Relaxed structures from a DFT study of the Si vacancy at the Lomer edge dislocation in Si (Fd-3m)

They can include metastable forms and reference structures, such as a clean host or a free molecule. Learned potentials proposed many of the starting structures, and made any amorphous part.

The defect in the dipole's cell (Si559), relaxed in r2SCAN:
559
Lattice="19.118 -19.3038 -1.9265 19.1181 19.3038 1.9234 0 0 15.3992" pbc="T T T"
Si 19.137 -17.24 0.009
Si 21.181 -15.866 0.004
Si 17.306 -15.835 0.014
Si 15.894 -11.681 0.015
Si 19.625 -11.74 0.002
Si 23.468 -11.729 -0.001
Si 12.095 -11.637 0.008
Si 25.448 -10.362 -0.003
Si 14.016 -10.344 -0.006
Si 17.781 -10.318 0.004
Si 21.549 -10.342 -0.003
Si 8.275 -6.483 0
Si 12.112 -6.482 -0.001
Si 15.817 -6.326 -0.001
Si 19.529 -6.193 -0.003
Si 23.4 -6.153 -0.007
Si 27.352 -6.018 -0.005
Si 31.271 -6.017 0.002
Si 10.193 -5.245 -0.001
Si 6.494 -5.032 0
Si 13.894 -5.031 -0.002
Si 17.57 -4.826 -0.004
Si 21.393 -4.801 -0.008
Si 25.292 -4.72 -0.012
Si 33.332 -4.72 0.014
Si 29.311 -4.547 -0.001
Si 9.001 -1.247 0
Si 11.384 -1.247 -0.001
Si 5.406 -0.768 0.003
Si 14.978 -0.767 -0.003
Si 1.531 -0.707 0.008
Si 18.851 -0.708 -0.005
Si 22.726 -0.657 -0.013
Si 35.885 -0.649 0.018
Si 26.671 -0.493 -0.001
Si 31.909 -0.407 0.077
Si 30.446 1.44 0.227
Si 27.982 2.93 1.576
Si 18.843 -18.592 1.934
Si 17.593 -14.489 1.936
Si 21.4 -14.497 1.927
Si 19.541 -13.108 1.928
Si 23.4 -13.133 1.924
Si 10.196 -9.035 1.917
Si 14.031 -9.044 1.916
Si 17.781 -8.985 1.929
Si 21.552 -8.95 1.922
Si 25.45 -8.924 1.921
Si 29.313 -8.916 1.922
Si 8.268 -7.764 1.921
Si 12.121 -7.762 1.921
Si 15.876 -7.647 1.92
Si 19.625 -7.56 1.923
Si 23.47 -7.559 1.917
Si 27.377 -7.469 1.92
Si 10.194 -3.998 1.924
Si 6.585 -3.728 1.925
Si 13.803 -3.728 1.923
Si 17.385 -3.467 1.92
Si 21.217 -3.431 1.916
Si 25.171 -3.315 1.91
Si 33.455 -3.315 1.935
Si 29.313 -3.08 1.922
Si 8.506 -2.482 1.924
Si 11.882 -2.483 1.923
Si 4.987 -2.104 1.927
Si 15.4 -2.104 1.921
Si 19.195 -2.057 1.917
Si 23.057 -2.013 1.909
Si 35.567 -2.012 1.935
Si 27.064 -1.856 1.91
Si 31.561 -1.856 1.934
Si 7.931 1.895 1.925
Si 12.456 1.894 1.923
Si 3.914 2.023 1.928
Si 16.474 2.023 1.92
Si 20.369 2.062 1.914
Si 24.236 2.12 1.891
Si 10.193 3.114 1.924
Si 6.031 3.344 1.926
Si 14.356 3.343 1.922
Si 18.325 3.437 1.917
Si 22.201 3.466 1.907
Si 25.828 3.782 1.861
Si 8.257 7.49 1.924
Si 12.131 7.489 1.924
Si 16.038 7.574 1.923
Si 19.882 7.563 1.919
Si 23.613 7.621 1.907
Si 27.412 7.667 1.914
Si 10.194 8.935 1.924
Si 14.057 8.942 1.925
Si 17.957 8.959 1.924
Si 21.726 8.985 1.917
Si 25.491 8.958 1.928
Si 29.313 8.976 1.923
Si 23.689 12.977 1.923
Si 19.976 13.11 1.924
Si 16.106 13.15 1.931
Si 18.112 14.502 1.931
Si 21.935 14.476 1.926
Si 15.873 -12.97 1.956
Si 34.389 2.123 1.954
Si 32.798 3.784 1.983
Si 30.643 2.932 2.269
Si 28.177 1.44 3.618
Si 29.545 4.859 3.648
Si 27.599 6.238 3.729
Si 23.472 -11.729 3.848
Si 25.451 -10.362 3.846
Si 14.037 -10.325 3.844
Si 21.554 -10.342 3.848
Si 8.276 -6.485 3.845
Si 12.113 -6.485 3.845
Si 15.816 -6.327 3.845
Si 19.53 -6.194 3.847
Si 23.4 -6.153 3.84
Si 27.354 -6.017 3.843
Si 31.273 -6.018 3.849
Si 10.194 -5.247 3.848
Si 6.495 -5.033 3.847
Si 13.894 -5.033 3.847
Si 17.569 -4.828 3.844
Si 21.393 -4.802 3.841
Si 25.293 -4.719 3.831
Si 29.314 -4.547 3.845
Si 9.003 -1.249 3.85
Si 11.386 -1.25 3.85
Si 14.98 -0.769 3.846
Si 18.854 -0.712 3.841
Si 22.739 -0.651 3.827
Si 31.954 -0.492 3.845
Si 26.716 -0.408 3.768
Si 12.844 0.541 3.848
Si 16.789 0.665 3.844
Si 20.669 0.709 3.838
Si 24.551 0.786 3.82
Si 10.197 4.575 3.849
Si 14.226 4.742 3.847
Si 18.129 4.808 3.842
Si 21.965 4.813 3.833
Si 25.652 5.023 3.811
Si 8.235 6.039 3.849
Si 12.161 6.039 3.848
Si 16.121 6.168 3.845
Si 20 6.191 3.839
Si 23.716 6.31 3.827
Si 21.725 10.32 3.842
Si 25.474 10.261 3.838
Si 14.057 10.379 3.85
Si 17.955 10.353 3.849
Si 19.881 11.743 3.848
Si 23.629 11.658 3.845
Si 22.12 15.837 3.85
Si 19.204 -17.251 3.859
Si 21.22 -15.867 3.854
Si 17.397 -15.843 3.862
Si 15.908 -11.671 3.878
Si 19.631 -11.739 3.854
Si 12.112 -11.597 3.857
Si 17.792 -10.31 3.863
Si 33.333 -4.72 3.856
Si 5.409 -0.769 3.851
Si 1.538 -0.709 3.853
Si 35.898 -0.656 3.857
Si 7.545 0.542 3.85
Si 3.601 0.666 3.854
Si 34.086 0.773 3.873
Si 30.507 1.311 3.95
Si 6.172 4.742 3.85
Si 33.078 5.056 3.897
Si 31.231 6.408 3.862
Si 16.037 11.744 3.853
Si 12.13 11.834 3.851
Si 18.289 15.874 3.855
Si 20.311 17.247 3.854
Si 25.188 -3.29 5.731
Si 27.089 -1.811 5.714
Si 27.668 2.507 5.656
Si 25.727 3.721 5.735
Si 27.477 7.606 5.661
Si 25.539 8.915 5.717
Si 18.855 -18.595 5.784
Si 17.586 -14.486 5.787
Si 21.399 -14.495 5.778
Si 19.536 -13.105 5.78
Si 23.399 -13.132 5.775
Si 15.834 -12.993 5.798
Si 10.193 -9.032 5.767
Si 14.039 -9.034 5.772
Si 17.785 -8.98 5.786
Si 21.553 -8.949 5.772
Si 25.452 -8.924 5.77
Si 29.314 -8.916 5.771
Si 8.268 -7.762 5.769
Si 12.122 -7.763 5.769
Si 15.881 -7.639 5.774
Si 19.628 -7.558 5.776
Si 23.471 -7.559 5.765
Si 27.378 -7.469 5.767
Si 10.194 -4.003 5.775
Si 6.586 -3.731 5.774
Si 13.805 -3.732 5.773
Si 17.383 -3.475 5.773
Si 21.222 -3.427 5.761
Si 33.455 -3.315 5.778
Si 29.317 -3.074 5.764
Si 8.507 -2.485 5.774
Si 11.883 -2.487 5.774
Si 4.99 -2.105 5.775
Si 15.4 -2.105 5.771
Si 19.193 -2.061 5.767
Si 23.063 -2.005 5.751
Si 35.568 -2.009 5.782
Si 31.561 -1.855 5.773
Si 7.941 1.894 5.775
Si 12.452 1.894 5.772
Si 3.941 2.02 5.779
Si 16.456 2.021 5.769
Si 20.318 2.055 5.762
Si 24.123 2.106 5.753
Si 34.527 2.103 5.797
Si 10.196 3.112 5.774
Si 6.047 3.343 5.776
Si 14.347 3.343 5.771
Si 18.298 3.436 5.767
Si 22.131 3.459 5.761
Si 32.933 3.725 5.806
Si 29.366 4.012 5.777
Si 8.26 7.489 5.773
Si 12.134 7.489 5.773
Si 16.044 7.573 5.77
Si 19.893 7.561 5.764
Si 23.633 7.616 5.751
Si 10.197 8.935 5.773
Si 14.062 8.941 5.773
Si 17.965 8.957 5.77
Si 21.741 8.98 5.762
Si 29.319 8.986 5.764
Si 23.689 12.979 5.766
Si 19.976 13.111 5.773
Si 16.107 13.15 5.778
Si 18.113 14.503 5.779
Si 21.935 14.477 5.773
Si 31.018 2.466 5.907
Si 28.135 1.251 7.599
Si 25.496 10.233 7.648
Si 19.201 -17.25 7.709
Si 21.218 -15.866 7.704
Si 17.392 -15.843 7.711
Si 15.893 -11.683 7.722
Si 19.63 -11.737 7.705
Si 23.47 -11.727 7.7
Si 12.126 -11.561 7.728
Si 25.45 -10.359 7.697
Si 14.046 -10.3 7.714
Si 17.782 -10.32 7.71
Si 21.553 -10.339 7.699
Si 8.275 -6.492 7.7
Si 12.113 -6.491 7.698
Si 15.806 -6.343 7.713
Si 19.531 -6.191 7.698
Si 23.405 -6.145 7.68
Si 27.354 -6.016 7.689
Si 31.273 -6.018 7.696
Si 10.194 -5.253 7.699
Si 6.496 -5.036 7.698
Si 13.892 -5.036 7.698
Si 17.562 -4.838 7.702
Si 21.395 -4.798 7.688
Si 25.3 -4.706 7.665
Si 33.332 -4.72 7.704
Si 29.313 -4.549 7.689
Si 9.003 -1.251 7.699
Si 11.385 -1.251 7.698
Si 5.413 -0.772 7.701
Si 14.976 -0.77 7.695
Si 1.546 -0.714 7.706
Si 18.847 -0.713 7.69
Si 22.724 -0.661 7.681
Si 35.907 -0.663 7.712
Si 26.67 -0.527 7.673
Si 31.97 -0.544 7.723
Si 7.548 0.541 7.7
Si 12.841 0.541 7.697
Si 3.608 0.665 7.704
Si 16.783 0.666 7.693
Si 20.656 0.709 7.686
Si 24.533 0.771 7.676
Si 34.101 0.769 7.719
Si 10.195 4.576 7.699
Si 6.172 4.743 7.701
Si 14.22 4.743 7.696
Si 18.114 4.809 7.691
Si 21.932 4.817 7.685
Si 25.619 5.019 7.664
Si 33.027 5.022 7.729
Si 29.329 5.241 7.71
Si 8.234 6.041 7.699
Si 12.158 6.041 7.698
Si 16.112 6.171 7.696
Si 19.979 6.197 7.691
Si 23.689 6.305 7.675
Si 27.406 6.461 7.668
Si 31.245 6.469 7.726
Si 21.731 10.316 7.686
Si 14.059 10.379 7.698
Si 17.958 10.352 7.696
Si 23.647 11.639 7.672
Si 16.039 11.744 7.701
Si 19.886 11.741 7.695
Si 12.132 11.834 7.699
Si 22.122 15.835 7.698
Si 18.29 15.876 7.703
Si 20.313 17.248 7.702
Si 30.507 1.23 7.802
Si 27.624 2.477 9.527
Si 18.851 -18.596 9.632
Si 17.575 -14.486 9.636
Si 21.392 -14.495 9.629
Si 19.527 -13.107 9.63
Si 23.394 -13.132 9.625
Si 15.817 -12.998 9.646
Si 10.195 -9.031 9.632
Si 17.777 -8.986 9.634
Si 21.552 -8.944 9.621
Si 25.449 -8.921 9.621
Si 29.311 -8.912 9.622
Si 8.265 -7.763 9.63
Si 12.12 -7.761 9.629
Si 15.861 -7.663 9.649
Si 19.622 -7.559 9.624
Si 23.473 -7.549 9.613
Si 27.376 -7.465 9.619
Si 10.193 -4.004 9.623
Si 6.585 -3.733 9.624
Si 13.802 -3.732 9.623
Si 17.382 -3.469 9.62
Si 21.215 -3.431 9.614
Si 25.163 -3.332 9.602
Si 33.463 -3.333 9.642
Si 29.313 -3.098 9.622
Si 8.505 -2.487 9.623
Si 11.881 -2.487 9.623
Si 4.989 -2.107 9.626
Si 15.397 -2.105 9.621
Si 19.191 -2.059 9.615
Si 23.055 -2.015 9.607
Si 35.571 -2.016 9.636
Si 27.058 -1.889 9.599
Si 31.568 -1.889 9.645
Si 7.939 1.893 9.625
Si 12.448 1.893 9.622
Si 3.94 2.02 9.628
Si 16.448 2.021 9.618
Si 20.305 2.054 9.611
Si 24.104 2.101 9.601
Si 34.521 2.102 9.643
Si 10.193 3.112 9.623
Si 6.045 3.344 9.626
Si 14.342 3.343 9.621
Si 18.288 3.438 9.617
Si 22.115 3.46 9.609
Si 25.703 3.722 9.589
Si 29.313 3.984 9.623
Si 8.258 7.491 9.624
Si 12.13 7.491 9.623
Si 16.035 7.576 9.621
Si 19.876 7.567 9.617
Si 23.613 7.62 9.6
Si 27.381 7.742 9.594
Si 10.194 8.938 9.624
Si 14.056 8.945 9.624
Si 17.952 8.965 9.623
Si 21.724 8.984 9.612
Si 25.46 9.003 9.608
Si 29.312 9.004 9.623
Si 23.7 12.96 9.606
Si 19.976 13.111 9.619
Si 16.107 13.151 9.626
Si 18.114 14.504 9.626
Si 21.945 14.465 9.616
Si 14.011 -9.068 9.673
Si 31.001 2.476 9.718
Si 32.922 3.722 9.656
Si 28.119 1.23 11.443
Si 23.463 -11.728 11.549
Si 25.444 -10.36 11.546
Si 21.544 -10.34 11.547
Si 19.53 -6.191 11.547
Si 23.401 -6.151 11.543
Si 27.352 -6.017 11.548
Si 17.571 -4.824 11.548
Si 21.394 -4.799 11.542
Si 25.293 -4.718 11.539
Si 9.001 -1.251 11.548
Si 11.383 -1.25 11.547
Si 14.973 -0.769 11.545
Si 18.843 -0.713 11.54
Si 22.718 -0.663 11.532
Si 26.656 -0.544 11.521
Si 7.545 0.541 11.549
Si 12.838 0.542 11.546
Si 16.78 0.666 11.543
Si 20.651 0.709 11.536
Si 24.525 0.769 11.525
Si 10.192 4.576 11.548
Si 14.215 4.743 11.546
Si 18.107 4.809 11.542
Si 21.92 4.817 11.534
Si 25.598 5.022 11.515
Si 29.297 5.242 11.536
Si 8.23 6.041 11.549
Si 12.154 6.041 11.548
Si 16.106 6.172 11.546
Si 19.97 6.198 11.54
Si 23.672 6.31 11.523
Si 27.38 6.469 11.519
Si 21.719 10.325 11.535
Si 25.466 10.27 11.549
Si 19.876 11.748 11.545
Si 23.623 11.665 11.547
Si 22.127 15.825 11.546
Si 19.189 -17.25 11.558
Si 21.208 -15.868 11.553
Si 17.376 -15.844 11.559
Si 15.874 -11.686 11.569
Si 19.616 -11.739 11.555
Si 13.969 -10.387 11.604
Si 17.767 -10.322 11.558
Si 8.274 -6.485 11.553
Si 12.111 -6.484 11.553
Si 15.818 -6.323 11.555
Si 31.271 -6.016 11.555
Si 10.193 -5.247 11.551
Si 6.493 -5.033 11.551
Si 13.893 -5.032 11.551
Si 33.324 -4.706 11.579
Si 29.312 -4.548 11.555
Si 5.41 -0.771 11.551
Si 1.542 -0.716 11.554
Si 35.901 -0.661 11.562
Si 31.956 -0.527 11.571
Si 3.604 0.665 11.553
Si 34.093 0.772 11.568
Si 30.491 1.251 11.646
Si 6.168 4.743 11.55
Si 33.006 5.019 11.581
Si 31.219 6.462 11.577
Si 14.054 10.383 11.55
Si 17.948 10.36 11.55
Si 12.128 11.839 11.552
Si 16.029 11.755 11.558
Si 18.293 15.87 11.556
Si 20.318 17.239 11.552
Si 12.031 -11.696 11.661
Si 27.608 2.467 13.338
Si 24.098 2.102 13.447
Si 25.692 3.725 13.439
Si 23.598 7.632 13.443
Si 18.835 -18.591 13.484
Si 17.544 -14.489 13.486
Si 21.377 -14.496 13.478
Si 19.508 -13.11 13.48
Si 23.385 -13.134 13.474
Si 15.791 -12.993 13.493
Si 10.193 -9.035 13.481
Si 14.033 -9.041 13.483
Si 17.781 -8.983 13.478
Si 21.551 -8.949 13.472
Si 25.449 -8.924 13.471
Si 29.312 -8.916 13.473
Si 8.267 -7.762 13.477
Si 12.12 -7.763 13.477
Si 15.877 -7.644 13.476
Si 19.625 -7.559 13.472
Si 23.47 -7.558 13.468
Si 27.376 -7.47 13.471
Si 10.192 -3.998 13.475
Si 6.583 -3.728 13.476
Si 13.803 -3.727 13.474
Si 17.385 -3.465 13.472
Si 21.216 -3.429 13.466
Si 25.17 -3.315 13.466
Si 33.436 -3.289 13.514
Si 29.308 -3.074 13.48
Si 8.504 -2.482 13.475
Si 11.88 -2.482 13.474
Si 4.986 -2.104 13.477
Si 15.399 -2.102 13.471
Si 19.194 -2.054 13.468
Si 23.056 -2.01 13.461
Si 35.56 -2.004 13.493
Si 27.064 -1.855 13.47
Si 31.535 -1.811 13.53
Si 7.935 1.894 13.474
Si 12.446 1.894 13.472
Si 3.932 2.02 13.478
Si 16.447 2.02 13.468
Si 20.303 2.053 13.461
Si 34.503 2.107 13.491
Si 10.191 3.112 13.473
Si 6.04 3.343 13.475
Si 14.34 3.343 13.471
Si 18.286 3.437 13.467
Si 22.11 3.46 13.458
Si 32.899 3.721 13.51
Si 29.26 4.012 13.468
Si 8.254 7.491 13.474
Si 12.128 7.491 13.473
Si 16.033 7.575 13.472
Si 19.875 7.565 13.466
Si 27.395 7.707 13.465
Si 10.191 8.937 13.473
Si 14.054 8.944 13.474
Si 17.951 8.962 13.472
Si 21.714 8.994 13.458
Si 25.469 8.977 13.478
Si 29.306 8.987 13.481
Si 23.688 12.977 13.476
Si 19.974 13.111 13.476
Si 16.1 13.159 13.491
Si 18.11 14.505 13.484
Si 21.935 14.476 13.478
Si 30.957 2.506 13.588
Si 28.117 1.311 15.295
Si 25.548 5.056 15.347
Si 7.542 0.543 15.4
Si 12.842 0.543 15.397
Si 3.597 0.666 15.403
Si 16.786 0.667 15.394
Si 20.663 0.712 15.387
Si 24.54 0.771 15.37
Si 34.074 0.788 15.424
Si 10.19 4.576 15.398
Si 6.161 4.743 15.4
Si 14.215 4.742 15.397
Si 18.106 4.807 15.393
Si 21.914 4.813 15.385
Si 32.974 5.025 15.433
Si 8.226 6.04 15.399
Si 12.153 6.04 15.398
Si 16.105 6.17 15.397
Si 19.966 6.195 15.392
Si 23.634 6.332 15.366
Si 27.395 6.408 15.383
Si 21.725 10.319 15.392
Si 25.476 10.258 15.406
Si 14.056 10.38 15.401
Si 17.955 10.352 15.4
Si 16.036 11.744 15.406
Si 19.881 11.742 15.399
Si 23.631 11.656 15.401
Si 12.129 11.835 15.403
Si 22.117 15.838 15.402
Si 18.283 15.878 15.41
Si 20.308 17.249 15.406
Si 31.026 6.24 15.515
Si 29.082 4.858 15.598
